Relaxed structures from a DFT study of a free-standing (001) film of 10 cation layers cut from α-PbO2-type (Pbcn) GeO2; indexed on a 4.3 × 5.3 × 4.8 Å cell, bare

They can include metastable forms, forms that only their symmetry keeps from distorting, and reference structures, such as a clean host or a free molecule. Many lattices were held, and may come from another functional. Learned potentials proposed many of the starting structures, and made any amorphous part.

A bulk crystal (GeO2), relaxed in r2SCAN+rVV10 with the lattice free:
{"group": "Pbcn", "cell": {"a": 4.305, "b": 5.324, "c": 4.773}, "sites": [["Ge", "4c", 0, 0.1578, 0.25], ["O", "8d", 0.2325, 0.1128, 0.9207]]}

A film (20 Ge and 40 O atoms), relaxed in r2SCAN+rVV10:
60
Lattice="4.3053 0 0 0 5.3237 0 0 0 37.5" pbc="T T F"
O 3.559 1.831 7.025
O 2.898 4.493 7.025
Ge 3.838 0.383 7.951
Ge 2.619 3.045 7.951
O 1.342 2.057 8.69
O 0.81 4.719 8.69
O 3.152 0.5 9.633
O 3.305 3.162 9.633
Ge 2.112 1.844 10.385
Ge 0.04 4.506 10.385
O 0.956 0.643 11.186
O 1.195 3.305 11.186
O 3.135 2.051 11.974
O 3.322 4.713 11.974
Ge 4.286 0.842 12.787
Ge 2.17 3.504 12.787
O 1.144 2.067 13.593
O 1.007 4.728 13.594
O 3.301 0.599 14.361
O 3.155 3.261 14.361
Ge 2.146 1.822 15.17
Ge 0.004 4.484 15.17
O 0.999 0.602 15.985
O 1.151 3.263 15.985
O 3.151 2.063 16.742
O 3.304 4.724 16.742
Ge 4.301 0.843 17.557
Ge 2.153 3.504 17.557
O 1.149 2.065 18.371
O 1 4.726 18.371
O 3.302 0.603 19.129
O 3.153 3.264 19.129
Ge 2.148 1.825 19.943
Ge 0 4.487 19.942
O 0.998 0.605 20.758
O 1.151 3.266 20.758
O 3.152 2.065 21.515
O 3.303 4.727 21.515
Ge 4.298 0.844 22.33
Ge 2.156 3.506 22.33
O 1.148 2.067 23.139
O 1.002 4.729 23.139
O 3.296 0.6 23.906
O 3.159 3.262 23.906
Ge 2.133 1.824 24.713
Ge 0.017 4.486 24.713
O 0.982 0.614 25.526
O 1.168 3.276 25.526
O 3.108 2.023 26.314
O 3.347 4.684 26.314
Ge 4.263 0.821 27.115
Ge 2.192 3.483 27.115
O 0.999 2.166 27.867
O 1.152 4.828 27.867
O 3.494 0.609 28.81
O 2.961 3.271 28.81
Ge 1.685 2.282 29.549
Ge 0.465 4.944 29.549
O 1.406 0.834 30.475
O 0.744 3.496 30.475
